Relaxed structures: F-43m GaSb(110) on Immm Rb2PtS2(001)

3 cells of GaSb(110) on 3 of Rb2PtS2(001), with [1-1-2] along [010]; the film is strained by +3.2% and −2.9% in the plane and +0.4% along its normal. The learned potential PET-MAD placed the film on the substrate, for up to three pairs of terminations. DFT then relaxed up to 6 Å on each side of the interface, with the rest of the substrate held and the rest of the film rigid, and the same atoms of each slab alone.

The interface (33 Ga, 15 Pt, 30 Rb, 30 S and 33 Sb atoms), relaxed in r2SCAN+rVV10:
141
Lattice="0 7.2623 0 -10.9245 0 0 0 0 61.44" pbc="T T F"
Rb -9.104 3.635 6.631
Rb -5.463 3.635 6.631
Rb -1.821 3.635 6.631
Pt -9.11 0.001 8.293
Pt -5.469 0.001 8.293
Pt -1.827 0.001 8.293
S -7.288 1.522 8.292
S -3.646 1.522 8.292
S -0.005 1.522 8.292
S -7.291 5.741 8.292
S -3.649 5.741 8.292
S -0.008 5.741 8.292
Rb -9.111 3.631 10.249
Rb -5.469 3.631 10.249
Rb -1.827 3.631 10.249
Rb -10.923 7.261 11.328
Rb -7.282 7.261 11.328
Rb -3.64 7.261 11.328
S -9.104 2.104 13.227
S -5.462 2.104 13.227
S -1.821 2.104 13.227
Pt -7.283 3.631 13.227
Pt -3.642 3.631 13.227
Pt 0 3.631 13.227
S -9.104 5.158 13.227
S -5.462 5.158 13.227
S -1.821 5.158 13.227
Rb -7.283 0 15.105
Rb -3.642 0 15.105
Rb 0 0 15.105
Rb -9.104 3.631 16.245
Rb -5.462 3.631 16.245
Rb -1.821 3.631 16.245
Pt -9.104 0 18.123
Pt -5.462 0 18.123
Pt -1.821 0 18.123
S -7.283 1.527 18.123
S -3.642 1.527 18.123
S 0 1.527 18.123
S -7.283 5.736 18.123
S -3.642 5.736 18.123
S 0 5.736 18.123
Rb -9.104 3.631 20.001
Rb -5.462 3.631 20.001
Rb -1.821 3.631 20.001
Rb -7.283 0 21.141
Rb -3.642 0 21.141
Rb 0 0 21.141
S -9.104 2.104 23.019
S -5.462 2.104 23.019
S -1.821 2.104 23.019
Pt -7.283 3.631 23.019
Pt -3.642 3.631 23.019
Pt 0 3.631 23.019
S -9.104 5.158 23.019
S -5.462 5.158 23.019
S -1.821 5.158 23.019
Rb -10.923 7.255 24.925
Rb -7.278 7.259 24.909
Rb -3.642 7.255 24.925
Rb -9.102 3.624 26.016
Rb -5.45 3.625 26.024
Rb -1.814 3.628 26.045
S -7.272 1.499 27.914
S -3.631 1.5 27.936
S -0.001 1.503 27.935
S -7.28 5.739 27.904
Pt -5.453 7.247 27.941
Pt -9.098 7.252 27.937
S -10.92 5.735 27.954
S -3.628 5.734 27.959
Pt -1.814 7.248 27.955
Rb -9.106 3.586 29.638
Rb -5.44 3.634 29.664
Rb -1.806 3.606 29.801
Sb -0.045 6.614 32.458
Sb -3.728 1.741 32.594
Sb -7.355 4.196 32.743
Ga -2.572 6.748 33.265
Ga -6.256 1.896 33.376
Ga -9.921 4.39 33.402
Ga -10.154 0.264 34.884
Ga -2.868 2.723 34.941
Sb -0.177 2.742 35.045
Ga -6.434 5.177 35.031
Sb -3.755 5.206 35.036
Sb -7.461 0.332 35.073
Sb -0.124 6.422 37.148
Ga -6.468 1.549 37.217
Sb -3.778 1.581 37.164
Ga -10.114 3.959 37.202
Sb -7.419 3.997 37.184
Ga -2.809 6.394 37.215
Ga -10.117 0.328 39.357
Sb -7.426 0.354 39.357
Ga -2.834 2.749 39.357
Sb -0.143 2.775 39.357
Ga -6.475 5.17 39.357
Sb -3.785 5.195 39.357
Ga -6.475 1.539 41.525
Sb -3.785 1.564 41.526
Ga -10.117 3.96 41.525
Sb -7.426 3.985 41.526
Ga -2.834 6.38 41.525
Sb -0.143 6.406 41.526
Ga -10.117 0.328 43.694
Sb -7.426 0.354 43.694
Ga -2.834 2.749 43.694
Sb -0.143 2.775 43.694
Ga -6.475 5.17 43.694
Sb -3.785 5.195 43.694
Ga -6.475 1.539 45.862
Sb -3.785 1.564 45.863
Ga -10.117 3.96 45.862
Sb -7.426 3.985 45.863
Ga -2.834 6.38 45.862
Sb -0.143 6.406 45.863
Ga -10.117 0.328 48.031
Sb -7.426 0.354 48.032
Ga -2.834 2.749 48.031
Sb -0.143 2.775 48.032
Ga -6.475 5.17 48.031
Sb -3.785 5.195 48.032
Ga -6.455 1.544 50.183
Sb -3.762 1.579 50.219
Ga -10.097 3.965 50.183
Sb -7.404 4 50.219
Ga -2.814 6.385 50.183
Sb -0.121 6.42 50.219
Sb -7.426 0.342 52.335
Sb -0.143 2.763 52.335
Sb -3.784 5.183 52.335
Ga -10.121 0.305 52.457
Ga -2.838 2.726 52.457
Ga -6.479 5.147 52.457
Ga -6.217 1.925 54.034
Ga -9.859 4.346 54.034
Ga -2.576 6.767 54.034
Sb -3.683 1.761 54.8
Sb -7.324 4.182 54.8
Sb -0.041 6.602 54.8

The strained slab of F-43m GaSb(110) alone (33 Ga and 33 Sb atoms), relaxed in r2SCAN+rVV10:
66
Lattice="0 7.2623 0 -10.9245 0 0 0 0 35.84" pbc="T T F"
Sb -3.695 1.767 6.825
Sb -7.337 4.188 6.824
Sb -0.053 6.609 6.824
Ga -6.238 1.928 7.578
Ga -9.879 4.349 7.577
Ga -2.596 6.769 7.578
Ga -10.131 0.301 9.172
Ga -2.848 2.722 9.172
Ga -6.489 5.143 9.172
Sb -7.44 0.34 9.282
Sb -0.157 2.761 9.282
Sb -3.798 5.182 9.282
Ga -6.468 1.55 11.438
Sb -3.775 1.582 11.395
Ga -10.11 3.97 11.437
Sb -7.417 4.003 11.395
Ga -2.827 6.391 11.438
Sb -0.134 6.424 11.395
Ga -10.122 0.331 13.583
Sb -7.432 0.357 13.584
Ga -2.839 2.752 13.583
Sb -0.149 2.778 13.584
Ga -6.481 5.173 13.583
Sb -3.791 5.198 13.584
Ga -6.481 1.542 15.752
Sb -3.791 1.567 15.752
Ga -10.122 3.962 15.752
Sb -7.432 3.988 15.752
Ga -2.839 6.383 15.752
Sb -0.149 6.409 15.752
Ga -10.122 0.331 17.92
Sb -7.432 0.357 17.921
Ga -2.839 2.752 17.92
Sb -0.149 2.778 17.921
Ga -6.481 5.173 17.92
Sb -3.791 5.198 17.921
Ga -6.481 1.542 20.089
Sb -3.791 1.567 20.089
Ga -10.122 3.962 20.089
Sb -7.432 3.988 20.089
Ga -2.839 6.383 20.089
Sb -0.149 6.409 20.089
Ga -10.122 0.331 22.257
Sb -7.432 0.357 22.258
Ga -2.839 2.752 22.257
Sb -0.149 2.778 22.258
Ga -6.481 5.173 22.257
Sb -3.791 5.198 22.258
Ga -6.461 1.547 24.41
Sb -3.768 1.582 24.445
Ga -10.103 3.967 24.41
Sb -7.41 4.002 24.445
Ga -2.82 6.388 24.41
Sb -0.127 6.423 24.445
Sb -7.431 0.345 26.561
Sb -0.148 2.765 26.561
Sb -3.79 5.186 26.561
Ga -10.127 0.308 26.684
Ga -2.844 2.729 26.684
Ga -6.485 5.15 26.684
Ga -6.223 1.928 28.261
Ga -9.864 4.349 28.261
Ga -2.582 6.77 28.261
Sb -3.688 1.764 29.027
Sb -7.33 4.184 29.027
Sb -0.047 6.605 29.027
